Relaxed point defects in ZrO2 (P21/c)

Each is one defect in a periodic cell, named by the atoms that it adds and removes. Nearby atoms may have rearranged, and its site needn't be the most stable one. Unless it was free, the lattice is the bulk crystal's, which may come from another functional.

Ru in place of one Zr atom (O96RuZr47), relaxed in r2SCAN:
144
Lattice="-4.2926 10.4509 -5.2517 -4.2926 -10.4509 -5.2517 -6.8782 0 10.5326" pbc="T T T"
Ru -7.721 0.225 -8.923
O -8.743 -1.314 -7.788
O -6.941 0.913 -7.183
O -6.924 -4.352 -7.055
Zr -10.343 -0.218 -6.777
Zr -8.102 -2.823 -6.354
Zr -8.119 2.407 -6.362
O -6.389 -1.709 -6.071
O -6.379 3.484 -6.07
O -4.538 -3.958 -5.369
O -9.687 1.278 -5.368
O -4.546 1.265 -5.382
O -4.53 6.505 -5.367
O -4.502 -9.24 -5.254
O -9.205 -1.269 -5.14
O -7.333 1.703 -4.481
O -7.352 -3.481 -4.439
O -7.346 6.967 -4.429
Zr -5.623 2.829 -4.151
Zr -5.619 -7.624 -4.133
Zr -10.786 -2.395 -4.142
Zr -5.623 -2.388 -4.148
Zr -5.599 8.093 -4.145
Zr -8.541 -5 -3.719
Zr -3.389 -5.003 -3.728
Zr -8.544 0.219 -3.725
Zr -3.384 0.214 -3.723
Zr -3.393 5.447 -3.723
Zr -8.536 5.454 -3.719
O -6.81 -6.094 -3.436
O -11.967 -0.872 -3.432
O -6.812 -0.876 -3.431
O -6.811 4.343 -3.435
O -4.971 -9.128 -2.735
O -10.121 -3.879 -2.726
O -4.964 -3.879 -2.735
O -10.114 1.348 -2.733
O -4.954 1.344 -2.738
O -4.959 6.592 -2.731
O -4.491 -6.573 -2.503
O -9.637 -1.341 -2.502
O -4.479 -1.344 -2.503
O -9.642 3.886 -2.494
O -4.481 3.885 -2.503
O -2.636 -4.352 -1.807
O -7.791 -4.344 -1.799
O -12.933 0.873 -1.804
O -7.783 0.887 -1.813
O -2.624 0.869 -1.792
O -7.789 6.097 -1.799
Zr -6.063 -5.435 -1.515
Zr -11.211 -0.216 -1.507
Zr -6.059 -0.217 -1.516
Zr -6.055 5.009 -1.513
Zr -8.982 -2.826 -1.083
Zr -3.814 -2.832 -1.088
Zr -8.975 2.402 -1.087
Zr -3.814 2.391 -1.094
Zr -8.976 7.618 -1.087
O -7.245 -6.958 -0.804
O -12.387 -1.753 -0.806
O -7.249 -1.732 -0.799
O -2.07 -1.742 -0.81
O -7.242 3.494 -0.798
O -2.065 3.459 -0.814
O -7.241 8.705 -0.81
O -5.392 -3.952 -0.104
O -10.56 -3.949 -0.091
O -10.539 1.27 -0.101
O -5.394 1.271 -0.106
O -10.556 6.493 -0.098
O -5.39 6.497 -0.109
O -10.075 -6.491 0.142
O -4.91 -6.49 0.121
O -10.072 -1.266 0.137
O -4.914 -1.266 0.127
O -10.08 3.953 0.136
O -4.909 3.96 0.127
O -8.223 -8.707 0.833
O -13.375 -3.498 0.836
O -8.223 -3.488 0.833
O -13.376 1.7 0.836
O -8.214 1.738 0.83
O -3.068 1.745 0.831
O -8.224 6.96 0.831
Zr -6.49 -7.613 1.114
Zr -11.678 -2.378 1.118
Zr -6.492 -2.393 1.117
Zr -11.679 2.805 1.136
Zr -6.486 2.836 1.118
Zr -9.405 0.224 1.538
Zr -4.253 0.223 1.539
Zr -9.415 5.439 1.543
Zr -9.415 -5.003 1.551
O -7.678 -6.098 1.833
O -7.682 -0.876 1.833
O -2.531 -0.879 1.825
O -12.907 -0.845 1.799
O -7.679 4.35 1.831
O -12.832 4.36 1.839
O -10.986 -3.873 2.535
O -5.827 -3.88 2.525
O -10.976 1.342 2.535
O -5.83 1.346 2.533
O -10.986 6.57 2.533
O -10.501 -6.573 2.774
O -10.559 -1.329 2.754
O -5.351 -1.341 2.757
O -10.507 3.878 2.77
O -5.346 3.887 2.759
O -10.501 9.104 2.763
O -8.662 -4.352 3.472
O -8.656 0.872 3.465
O -3.493 0.882 3.457
O -8.661 6.094 3.464
Zr -12.089 -0.203 3.726
Zr -12.068 -5.452 3.758
Zr -6.926 -5.448 3.751
Zr -6.924 -0.217 3.751
Zr -12.073 5.012 3.757
Zr -6.926 5.01 3.75
Zr -9.825 -8.088 4.214
Zr -9.851 -2.826 4.173
Zr -9.836 2.395 4.178
Zr -4.686 2.398 4.17
Zr -9.837 7.627 4.175
O -8.118 -6.977 4.467
O -8.118 -1.737 4.455
O -8.107 3.486 4.466
O -6.265 1.271 5.173
O -10.933 -6.5 5.408
O -10.933 -1.266 5.392
O -5.782 -1.268 5.386
O -10.934 3.961 5.4
O -10.897 9.21 5.396
O -9.092 -3.481 6.091
O -9.09 1.742 6.102
Zr -7.356 -2.394 6.375
Zr -7.353 2.833 6.393
Zr -5.115 0.221 6.802
O -8.535 -0.88 7.1
O -8.539 4.352 7.094
O -6.704 1.342 7.832
Zr -7.766 -0.228 9.027

Ru in place of one Zr atom (O96RuZr47, charge +2, atomic moments summing to 1.9 μB), loosely relaxed in r2SCAN:
144
Lattice="-4.2926 10.4509 -5.2517 -4.2926 -10.4509 -5.2517 -6.8782 0 10.5326" pbc="T T T"
Ru -7.687 0.234 -8.945
O -9.181 1.296 -8.053
O -8.709 -1.257 -7.807
O -6.973 0.871 -7.187
O -6.929 -4.345 -7.052
Zr -10.368 -0.224 -6.763
Zr -8.102 -2.814 -6.342
Zr -8.125 2.441 -6.338
O -6.382 -1.703 -6.087
O -6.377 3.477 -6.073
O -4.538 -3.954 -5.369
O -9.686 1.287 -5.391
O -4.547 1.27 -5.371
O -4.521 6.533 -5.358
O -4.487 -9.237 -5.257
O -9.207 -1.26 -5.145
O -7.331 1.706 -4.484
O -7.355 -3.47 -4.442
O -7.349 6.977 -4.419
Zr -5.656 -7.59 -4.148
Zr -10.785 -2.389 -4.135
Zr -5.624 -2.39 -4.139
Zr -5.628 2.844 -4.137
Zr -5.626 8.081 -4.134
Zr -8.557 -4.99 -3.718
Zr -3.393 -5.005 -3.725
Zr -8.54 0.219 -3.725
Zr -3.388 0.222 -3.718
Zr -8.549 5.456 -3.706
Zr -3.397 5.453 -3.714
O -6.82 -6.078 -3.438
O -11.978 -0.869 -3.42
O -6.806 -0.871 -3.435
O -6.818 4.354 -3.433
O -10.127 -3.873 -2.719
O -4.96 -3.876 -2.732
O -10.115 1.347 -2.739
O -4.956 1.355 -2.733
O -4.96 6.62 -2.719
O -4.515 -6.58 -2.502
O -9.635 -1.336 -2.506
O -4.475 -1.34 -2.5
O -9.646 3.887 -2.488
O -4.483 3.902 -2.5
O -2.635 -4.355 -1.805
O -7.795 -4.336 -1.801
O -12.946 0.888 -1.784
O -7.781 0.89 -1.815
O -2.628 0.878 -1.797
O -7.794 6.107 -1.796
Zr -6.075 -5.425 -1.507
Zr -11.208 -0.205 -1.515
Zr -6.058 -0.214 -1.511
Zr -6.065 5.017 -1.504
Zr -8.971 -2.815 -1.089
Zr -3.816 -2.827 -1.087
Zr -8.971 2.398 -1.091
Zr -3.831 2.402 -1.093
Zr -8.988 7.622 -1.084
O -7.254 -6.947 -0.794
O -2.036 -1.755 -0.805
O -12.396 -1.728 -0.782
O -7.245 -1.727 -0.798
O -7.249 3.498 -0.795
O -2.067 3.466 -0.816
O -7.249 8.719 -0.802
O -10.573 -3.93 -0.085
O -5.387 -3.948 -0.1
O -10.561 1.278 -0.094
O -5.395 1.275 -0.1
O -10.558 6.492 -0.095
O -5.394 6.503 -0.1
O -10.077 -6.477 0.134
O -4.91 -6.49 0.127
O -10.073 -1.259 0.132
O -4.907 -1.265 0.129
O -10.088 3.954 0.147
O -4.914 3.962 0.129
O -8.226 -8.712 0.833
O -8.224 -3.486 0.831
O -8.228 1.742 0.833
O -3.063 1.738 0.823
O -8.226 6.973 0.835
O -13.377 -3.465 0.856
O -13.44 1.627 0.878
Zr -6.497 -7.615 1.117
Zr -11.636 -2.429 1.087
Zr -6.493 -2.387 1.12
Zr -11.62 2.837 1.149
Zr -6.492 2.837 1.12
Zr -9.4 -5.003 1.547
Zr -9.405 0.225 1.535
Zr -4.261 0.224 1.542
Zr -9.404 5.454 1.541
O -7.696 -0.879 1.838
O -2.524 -0.876 1.837
O -13.018 -0.807 1.78
O -7.68 4.357 1.835
O -7.687 -6.111 1.852
O -12.853 4.314 1.856
O -10.979 -3.881 2.533
O -5.84 -3.88 2.533
O -11.014 1.339 2.533
O -5.831 1.347 2.536
O -10.987 6.563 2.535
O -10.623 -1.333 2.734
O -10.504 -6.573 2.767
O -5.356 -1.336 2.763
O -10.505 3.878 2.763
O -5.348 3.889 2.757
O -10.509 9.106 2.786
O -3.475 0.905 3.445
O -8.666 -4.362 3.478
O -8.684 0.865 3.466
O -8.656 6.11 3.468
Zr -6.919 5.01 3.743
Zr -12.075 -5.437 3.754
Zr -6.933 -5.45 3.757
Zr -12.06 -0.193 3.78
Zr -6.933 -0.213 3.753
Zr -12.071 5.023 3.761
Zr -9.848 -8.051 4.167
Zr -9.846 -2.832 4.174
Zr -9.832 2.405 4.181
Zr -4.691 2.403 4.172
Zr -9.822 7.62 4.17
O -8.133 -6.993 4.506
O -8.127 -1.736 4.458
O -8.111 3.492 4.46
O -6.271 1.274 5.171
O -10.933 -6.506 5.404
O -10.93 -1.26 5.392
O -5.794 -1.265 5.395
O -10.944 3.974 5.398
O -10.872 9.296 5.459
O -9.091 -3.493 6.09
O -9.098 1.752 6.1
Zr -7.358 -2.4 6.378
Zr -7.359 2.84 6.377
Zr -5.118 0.223 6.803
O -8.539 -0.875 7.095
O -8.539 4.368 7.087
O -6.711 1.353 7.826
Zr -7.791 -0.218 8.999

Ru in place of one Zr atom (O96RuZr47, charge +4), loosely relaxed in r2SCAN:
144
Lattice="-4.2926 10.4509 -5.2517 -4.2926 -10.4509 -5.2517 -6.8782 0 10.5326" pbc="T T T"
Ru -7.682 0.282 -8.97
O -9.157 1.267 -8.106
O -8.74 -1.259 -7.779
O -7.026 0.821 -7.173
O -6.942 -4.338 -7.037
Zr -10.386 -0.226 -6.736
Zr -8.113 -2.806 -6.32
Zr -8.135 2.461 -6.303
O -6.392 -1.694 -6.079
O -6.384 3.462 -6.069
O -4.547 -3.947 -5.353
O -9.692 1.293 -5.398
O -4.561 1.272 -5.358
O -4.483 -9.199 -5.29
O -4.522 6.557 -5.338
O -9.22 -1.261 -5.125
O -7.338 1.704 -4.473
O -7.361 -3.468 -4.427
O -7.364 6.997 -4.39
Zr -5.679 -7.568 -4.167
Zr -10.792 -2.384 -4.112
Zr -5.627 -2.394 -4.123
Zr -5.641 2.852 -4.123
Zr -5.655 8.07 -4.096
Zr -8.572 -4.987 -3.708
Zr -3.4 -5.003 -3.712
Zr -8.545 0.216 -3.713
Zr -3.41 0.232 -3.713
Zr -8.562 5.454 -3.688
Zr -3.421 5.46 -3.694
O -6.829 -6.068 -3.432
O -12.001 -0.87 -3.387
O -6.812 -0.873 -3.419
O -6.828 4.362 -3.424
O -10.134 -3.867 -2.697
O -4.959 -3.878 -2.716
O -10.121 1.347 -2.732
O -4.97 1.367 -2.719
O -4.979 6.622 -2.693
O -4.535 -6.609 -2.502
O -9.649 -1.328 -2.492
O -4.474 -1.336 -2.485
O -9.655 3.892 -2.482
O -4.495 3.916 -2.492
O -2.64 -4.352 -1.785
O -7.797 -4.325 -1.792
O -7.788 0.895 -1.803
O -2.646 0.893 -1.795
O -7.806 6.122 -1.779
O -12.964 0.912 -1.747
Zr -6.082 -5.417 -1.499
Zr -11.218 -0.187 -1.5
Zr -6.06 -0.207 -1.5
Zr -6.079 5.03 -1.487
Zr -8.97 -2.801 -1.081
Zr -3.817 -2.818 -1.071
Zr -8.974 2.403 -1.089
Zr -3.856 2.417 -1.087
Zr -9.006 7.634 -1.068
O -7.268 -6.929 -0.773
O -7.249 -1.716 -0.78
O -2.002 -1.744 -0.776
O -7.26 3.506 -0.783
O -2.078 3.479 -0.817
O -7.268 8.742 -0.775
O -12.42 -1.7 -0.747
O -10.584 -3.913 -0.068
O -5.382 -3.944 -0.087
O -10.581 1.298 -0.079
O -5.403 1.283 -0.084
O -10.567 6.506 -0.078
O -5.408 6.511 -0.077
O -10.086 -6.462 0.136
O -4.913 -6.492 0.133
O -4.908 -1.26 0.143
O -10.078 -1.247 0.138
O -4.924 3.966 0.135
O -10.088 3.972 0.155
O -8.232 -8.721 0.844
O -8.226 -3.486 0.838
O -3.06 1.738 0.822
O -8.244 1.751 0.844
O -13.396 -3.422 0.893
O -13.49 1.631 0.924
O -8.235 6.985 0.85
Zr -6.507 -7.616 1.128
Zr -11.612 -2.444 1.089
Zr -6.497 -2.382 1.137
Zr -6.503 2.842 1.133
Zr -11.58 2.874 1.162
Zr -9.414 0.234 1.545
Zr -9.405 5.468 1.547
Zr -9.398 -4.998 1.557
Zr -4.278 0.234 1.554
O -13.066 -0.779 1.781
O -7.686 4.369 1.848
O -7.704 -6.125 1.876
O -7.713 -0.878 1.855
O -2.534 -0.864 1.854
O -12.874 4.286 1.877
O -10.977 -3.879 2.546
O -5.852 -3.876 2.549
O -11.055 1.343 2.54
O -10.994 6.562 2.55
O -5.841 1.352 2.552
O -10.656 -1.326 2.738
O -10.518 -6.56 2.761
O -5.368 -1.323 2.781
O -10.504 3.889 2.767
O -5.353 3.893 2.761
O -10.53 9.119 2.845
O -3.468 0.935 3.443
O -8.67 -4.354 3.487
O -8.709 0.87 3.477
O -8.657 6.124 3.488
Zr -12.088 -5.409 3.757
Zr -6.938 -5.436 3.766
Zr -12.06 -0.193 3.812
Zr -6.949 -0.204 3.772
Zr -12.079 5.032 3.775
Zr -6.912 5.012 3.751
Zr -9.871 -7.999 4.134
Zr -9.853 -2.829 4.19
Zr -9.844 2.416 4.195
Zr -4.701 2.412 4.183
Zr -9.816 7.606 4.177
O -8.145 -6.985 4.539
O -8.142 -1.727 4.477
O -8.12 3.496 4.46
O -6.28 1.288 5.182
O -10.932 -6.496 5.398
O -10.939 -1.257 5.401
O -5.813 -1.257 5.426
O -10.963 3.989 5.405
O -10.848 9.364 5.561
O -9.095 -3.501 6.102
O -9.116 1.77 6.112
Zr -7.372 -2.394 6.399
Zr -7.374 2.852 6.374
Zr -5.134 0.229 6.822
O -8.55 -0.856 7.104
O -8.549 4.397 7.082
O -6.722 1.369 7.823
Zr -7.825 -0.183 8.992

Ru in place of one Zr atom (O96RuZr47, charge +1, atomic moments summing to 2.8 μB), relaxed in r2SCAN:
144
Lattice="-4.2926 10.4509 -5.2517 -4.2926 -10.4509 -5.2517 -6.8782 0 10.5326" pbc="T T T"
Ru -7.588 0.129 -8.763
O -9.164 1.272 -8.072
O -8.681 -1.297 -7.751
O -6.92 -4.328 -7.064
O -6.924 0.837 -7.069
Zr -10.366 -0.223 -6.758
Zr -8.093 -2.836 -6.317
Zr -8.129 2.428 -6.347
O -6.382 3.472 -6.069
O -6.368 -1.721 -6.049
O -4.681 -9.015 -5.535
O -4.537 -3.945 -5.361
O -9.687 1.283 -5.39
O -4.54 1.269 -5.357
O -4.522 6.545 -5.354
O -9.21 -1.264 -5.128
O -7.354 1.73 -4.453
O -7.349 -3.485 -4.42
O -7.341 6.984 -4.414
Zr -5.616 -7.636 -4.18
Zr -10.783 -2.399 -4.129
Zr -5.62 -2.395 -4.126
Zr -5.636 2.844 -4.134
Zr -5.608 8.101 -4.14
Zr -8.54 -5.016 -3.709
Zr -3.4 -5.007 -3.719
Zr -8.54 0.218 -3.717
Zr -3.388 0.23 -3.71
Zr -8.548 5.461 -3.707
Zr -3.398 5.46 -3.713
O -6.817 -6.103 -3.424
O -11.971 -0.885 -3.412
O -6.809 -0.872 -3.427
O -6.822 4.36 -3.432
O -10.122 -3.883 -2.715
O -4.956 -3.881 -2.722
O -10.119 1.341 -2.734
O -4.981 1.358 -2.733
O -4.965 6.617 -2.716
O -4.506 -6.592 -2.504
O -9.635 -1.344 -2.495
O -4.478 -1.341 -2.493
O -9.648 3.882 -2.482
O -4.494 3.906 -2.5
O -2.632 -4.353 -1.792
O -7.792 -4.347 -1.791
O -12.951 0.877 -1.789
O -7.794 0.876 -1.798
O -2.665 0.885 -1.815
O -7.796 6.106 -1.794
Zr -6.069 -5.44 -1.515
Zr -11.218 -0.215 -1.507
Zr -6.059 -0.215 -1.506
Zr -6.068 5.017 -1.504
Zr -8.97 -2.825 -1.084
Zr -3.8 -2.82 -1.076
Zr -8.981 2.39 -1.083
Zr -3.836 2.41 -1.088
Zr -8.991 7.613 -1.076
O -7.254 -6.947 -0.783
O -12.391 -1.735 -0.772
O -7.241 -1.739 -0.794
O -2.035 -1.73 -0.797
O -7.26 3.495 -0.797
O -2.143 3.548 -0.795
O -7.25 8.715 -0.795
O -5.38 -3.95 -0.096
O -10.563 -3.948 -0.085
O -10.571 1.265 -0.086
O -5.406 1.273 -0.099
O -10.559 6.477 -0.086
O -5.388 6.495 -0.093
O -10.075 -6.486 0.132
O -4.908 -6.494 0.126
O -10.066 -1.27 0.14
O -4.906 -1.265 0.136
O -4.934 3.958 0.132
O -10.104 3.934 0.16
O -8.216 -8.724 0.823
O -8.222 -3.497 0.842
O -8.232 1.737 0.837
O -3.072 1.736 0.82
O -8.226 6.96 0.838
O -13.378 -3.461 0.858
O -13.508 1.566 0.9
Zr -6.493 -7.62 1.119
Zr -11.619 -2.437 1.106
Zr -6.489 -2.397 1.125
Zr -11.671 2.81 1.15
Zr -6.499 2.833 1.12
Zr -9.406 0.216 1.541
Zr -4.255 0.225 1.539
Zr -9.419 5.445 1.548
Zr -9.4 -5.019 1.552
O -7.684 -0.878 1.835
O -7.689 4.353 1.836
O -7.695 -6.133 1.867
O -12.876 -0.883 1.858
O -2.511 -0.878 1.851
O -12.865 4.305 1.87
O -10.971 -3.894 2.538
O -5.844 -3.889 2.54
O -11.014 1.32 2.542
O -5.824 1.341 2.526
O -10.991 6.563 2.545
O -10.522 -6.585 2.764
O -10.536 -1.359 2.761
O -5.352 -1.344 2.768
O -10.519 3.867 2.764
O -5.355 3.883 2.758
O -10.511 9.108 2.803
O -3.475 0.897 3.446
O -8.664 -4.381 3.486
O -8.677 0.865 3.468
O -8.664 6.116 3.472
Zr -6.925 5.012 3.741
Zr -6.942 -5.478 3.777
Zr -12.082 -5.441 3.763
Zr -12.004 -0.238 3.813
Zr -6.929 -0.22 3.752
Zr -12.073 5.02 3.768
Zr -9.899 -8.086 4.154
Zr -9.828 -2.851 4.186
Zr -9.839 2.401 4.18
Zr -4.686 2.398 4.165
Zr -9.826 7.637 4.182
O -8.155 -7.005 4.536
O -8.111 -1.748 4.466
O -8.114 3.491 4.452
O -6.258 1.271 5.14
O -10.935 -6.469 5.398
O -10.911 -1.272 5.409
O -5.79 -1.276 5.401
O -10.947 3.978 5.399
O -10.891 9.386 5.5
O -9.082 -3.5 6.106
O -9.096 1.755 6.094
Zr -7.361 -2.389 6.401
Zr -7.36 2.839 6.368
Zr -5.108 0.214 6.789
O -8.538 -0.862 7.094
O -8.546 4.365 7.087
O -6.678 1.331 7.735
Zr -7.785 -0.156 9.021

Ru in place of one Zr atom (O96RuZr47, charge +3, atomic moments summing to 1 μB), loosely relaxed in r2SCAN:
144
Lattice="-4.2926 10.4509 -5.2517 -4.2926 -10.4509 -5.2517 -6.8782 0 10.5326" pbc="T T T"
Ru -7.69 0.255 -8.95
O -9.179 1.288 -8.064
O -8.733 -1.263 -7.786
O -7.002 0.845 -7.174
O -6.943 -4.346 -7.037
Zr -10.376 -0.223 -6.749
Zr -8.113 -2.812 -6.329
Zr -8.136 2.446 -6.323
O -6.391 -1.705 -6.076
O -6.389 3.47 -6.064
O -4.549 -3.954 -5.354
O -9.697 1.291 -5.388
O -4.561 1.269 -5.36
O -4.495 -9.223 -5.263
O -4.531 6.542 -5.344
O -9.221 -1.262 -5.13
O -7.343 1.705 -4.472
O -7.366 -3.468 -4.425
O -7.361 6.985 -4.398
Zr -5.67 -7.583 -4.147
Zr -10.794 -2.388 -4.118
Zr -5.631 -2.392 -4.126
Zr -5.639 2.844 -4.127
Zr -5.638 8.078 -4.11
Zr -8.571 -4.99 -3.709
Zr -3.404 -5.005 -3.712
Zr -8.55 0.217 -3.717
Zr -3.404 0.225 -3.71
Zr -8.562 5.455 -3.694
Zr -3.413 5.455 -3.7
O -6.833 -6.076 -3.428
O -11.995 -0.869 -3.403
O -6.818 -0.873 -3.421
O -6.832 4.354 -3.421
O -10.138 -3.871 -2.703
O -4.968 -3.877 -2.718
O -10.124 1.346 -2.729
O -4.97 1.359 -2.721
O -4.975 6.617 -2.702
O -4.531 -6.589 -2.494
O -9.65 -1.331 -2.493
O -4.482 -1.339 -2.486
O -9.658 3.889 -2.479
O -4.497 3.905 -2.491
O -2.645 -4.354 -1.787
O -7.804 -4.329 -1.79
O -12.963 0.894 -1.76
O -7.791 0.894 -1.804
O -2.642 0.881 -1.788
O -7.805 6.115 -1.781
Zr -6.082 -5.42 -1.498
Zr -11.221 -0.198 -1.501
Zr -6.064 -0.211 -1.501
Zr -6.073 5.024 -1.492
Zr -8.986 -2.808 -1.076
Zr -3.823 -2.823 -1.073
Zr -8.983 2.401 -1.084
Zr -3.848 2.405 -1.086
Zr -9.006 7.629 -1.072
O -7.268 -6.937 -0.779
O -2.029 -1.752 -0.784
O -12.409 -1.723 -0.767
O -7.258 -1.719 -0.781
O -7.263 3.504 -0.784
O -2.078 3.467 -0.809
O -7.266 8.731 -0.784
O -10.585 -3.923 -0.069
O -5.393 -3.946 -0.087
O -10.577 1.286 -0.081
O -5.408 1.278 -0.087
O -10.569 6.497 -0.08
O -5.408 6.507 -0.084
O -10.09 -6.473 0.142
O -4.92 -6.491 0.136
O -10.087 -1.255 0.145
O -4.917 -1.263 0.141
O -4.926 3.963 0.136
O -10.096 3.96 0.159
O -8.236 -8.716 0.844
O -8.23 -3.487 0.841
O -8.24 1.743 0.843
O -3.07 1.737 0.83
O -8.236 6.977 0.847
O -13.391 -3.457 0.871
O -13.472 1.626 0.905
Zr -6.508 -7.616 1.129
Zr -11.649 -2.428 1.1
Zr -6.5 -2.387 1.135
Zr -6.5 2.839 1.133
Zr -11.61 2.852 1.164
Zr -9.419 0.227 1.548
Zr -9.415 -4.999 1.557
Zr -4.276 0.229 1.553
Zr -9.415 5.459 1.552
O -13.037 -0.805 1.787
O -7.691 4.36 1.845
O -7.704 -6.116 1.867
O -7.711 -0.88 1.852
O -2.54 -0.874 1.852
O -12.869 4.3 1.871
O -10.989 -3.877 2.544
O -5.851 -3.879 2.548
O -11.034 1.343 2.544
O -10.999 6.563 2.549
O -5.844 1.349 2.55
O -10.642 -1.33 2.745
O -10.517 -6.567 2.772
O -5.37 -1.33 2.776
O -10.511 3.883 2.771
O -5.359 3.892 2.766
O -10.525 9.108 2.816
O -8.675 -4.359 3.486
O -8.699 0.867 3.477
O -3.479 0.919 3.451
O -8.664 6.116 3.48
Zr -12.089 -5.426 3.762
Zr -6.945 -5.444 3.768
Zr -12.069 -0.195 3.797
Zr -6.946 -0.21 3.771
Zr -12.083 5.026 3.775
Zr -6.923 5.014 3.757
Zr -9.867 -8.029 4.159
Zr -9.859 -2.831 4.188
Zr -9.847 2.407 4.194
Zr -4.706 2.408 4.183
Zr -9.827 7.615 4.182
O -8.145 -6.991 4.526
O -8.141 -1.734 4.47
O -8.124 3.495 4.465
O -6.282 1.28 5.184
O -10.94 -6.503 5.409
O -10.941 -1.259 5.402
O -5.809 -1.263 5.415
O -10.959 3.98 5.407
O -10.863 9.321 5.508
O -9.1 -3.497 6.102
O -9.113 1.759 6.111
Zr -7.373 -2.398 6.394
Zr -7.375 2.845 6.384
Zr -5.136 0.224 6.82
O -8.55 -0.867 7.106
O -8.552 4.379 7.093
O -6.723 1.361 7.831
Zr -7.809 -0.206 9.005

Ni in place of one Zr atom (NiO48Zr23, charge +2, atomic moments summing to 1.9 μB), loosely relaxed in r2SCAN:
72
Lattice="6.0163 -5.2254 -5.2712 6.0163 5.2254 -5.2712 3.4307 0 10.5131" pbc="T T T"
O 8.492 0.843 -7.039
Zr 10.257 -0.172 -6.798
Zr 7.378 2.401 -6.352
O 9.085 -1.81 -5.959
O 10.941 1.275 -5.344
O 6.289 -1.236 -5.19
O 11.463 -1.242 -5.158
O 6.275 4.071 -5.032
O 6.952 -3.778 -4.549
O 8.136 1.743 -4.43
Zr 9.887 2.78 -4.194
Zr 4.708 -2.362 -4.105
Zr 10.028 -2.303 -4.143
Zr 6.94 0.212 -3.753
Zr 12.145 0.261 -3.744
O 8.662 -0.961 -3.452
O 10.566 1.34 -2.745
O 5.373 1.361 -2.735
O 5.154 -3.846 -2.644
O 5.851 -1.314 -2.538
O 11.058 -1.318 -2.535
O 5.861 3.9 -2.498
O 7.634 -4.367 -2.075
O 12.959 0.977 -1.885
O 2.525 0.912 -1.782
O 7.719 0.872 -1.846
Zr 4.249 -0.202 -1.52
Zr 9.429 -0.226 -1.544
Zr 6.457 -2.847 -1.186
Zr 6.541 2.358 -1.111
O 8.231 -1.764 -0.879
O 8.227 3.523 -0.854
O 3.087 -1.739 -0.794
O 4.906 1.287 -0.1
O 10.094 1.281 -0.141
O 5.422 -1.277 0.093
O 10.556 -1.261 0.084
O 7.329 -3.589 0.643
O 7.271 1.714 0.774
O 12.443 1.712 0.78
Zr 8.964 -2.388 1.028
Zr 9.006 2.817 1.083
Zr 6.071 0.206 1.508
Zr 11.223 0.239 1.499
Ni 0.939 -0.146 1.746
O 2.589 -0.87 1.775
O 7.752 -0.932 1.822
O 7.804 4.305 1.838
O 12.896 -0.943 1.891
O 9.669 -3.864 2.438
O 4.462 1.369 2.485
O 9.648 1.352 2.489
O 4.904 -1.315 2.726
O 10.104 -1.307 2.682
O 10.141 3.884 2.762
O 6.821 0.906 3.403
Zr 3.404 -0.189 3.734
Zr 8.537 -0.191 3.726
Zr 8.57 4.974 3.686
Zr 10.809 -2.716 3.976
Zr 5.661 -2.809 4.169
Zr 5.663 2.399 4.163
O 7.346 -1.671 4.491
O 7.401 3.522 4.473
O 9.221 -3.8 5.031
O 4.081 1.272 5.098
O 9.222 1.315 5.141
O 4.544 -1.263 5.38
O 6.404 1.731 6.058
Zr 8.128 2.853 6.381
Zr 5.218 0.221 6.772
O 6.928 -0.879 7.11

Ni in place of one Zr atom (NiO48Zr23, charge -4), loosely relaxed in r2SCAN:
72
Lattice="6.0163 -5.2254 -5.2712 6.0163 5.2254 -5.2712 3.4307 0 10.5131" pbc="T T T"
O 8.464 0.804 -7.054
Zr 10.324 -0.215 -6.832
Zr 7.354 -2.882 -6.4
Zr 7.325 2.423 -6.369
O 9.088 -1.748 -6.139
O 10.886 1.232 -5.319
O 6.175 3.856 -5.311
O 6.279 -1.275 -5.177
O 11.417 -1.297 -5.141
O 8.095 -3.434 -4.59
O 8.053 1.788 -4.421
Zr 4.761 -2.5 -4.166
Zr 9.773 -2.418 -4.197
Zr 9.814 2.867 -4.16
Zr 6.904 0.201 -3.767
Zr 12.061 0.228 -3.768
O 8.675 -0.821 -3.496
Ni 7.66 -4.143 -3.015
O 5.338 1.295 -2.797
O 10.456 1.35 -2.734
O 5.094 -3.789 -2.619
O 5.854 -1.327 -2.563
O 10.959 -1.335 -2.524
O 5.696 3.747 -2.476
O 2.54 0.842 -1.883
O 7.629 0.805 -1.799
O 12.781 0.822 -1.822
Zr 4.262 -0.253 -1.581
Zr 9.394 -0.228 -1.544
Zr 14.593 -0.215 -1.546
O 7.412 -4.666 -1.261
Zr 6.467 -2.879 -1.126
Zr 6.463 2.389 -1.138
O 3.082 -1.779 -0.865
O 8.298 3.319 -0.9
O 8.241 -1.78 -0.839
O 4.907 1.246 -0.161
O 10.059 1.246 -0.12
O 5.389 -1.261 0.071
O 10.549 -1.265 0.097
O 12.374 1.749 0.798
O 7.217 1.766 0.829
O 7.155 -3.35 0.965
Zr 8.966 -2.411 1.074
Zr 8.974 2.831 1.059
Zr 6.058 0.205 1.502
Zr 11.214 0.221 1.525
O 7.81 4.383 1.744
O 12.919 -0.864 1.75
O 2.762 -0.833 1.792
O 7.841 -0.809 1.754
O 9.667 -3.92 2.422
O 4.577 1.346 2.477
O 9.613 1.364 2.493
O 5.065 -1.367 2.725
O 10.097 -1.373 2.706
O 10.15 3.881 2.665
O 6.837 0.866 3.441
Zr 3.279 -0.216 3.651
Zr 8.545 -0.242 3.718
Zr 5.628 -2.837 4.135
Zr 5.629 2.39 4.129
O 7.345 -1.734 4.396
O 7.288 3.526 4.401
O 9.075 -3.846 4.946
O 9.191 1.225 5.118
O 4.056 1.278 5.096
O 4.539 -1.277 5.345
O 6.406 1.741 6.037
Zr 8.166 2.893 6.327
Zr 5.235 0.2 6.712
O 6.957 -0.906 7.007
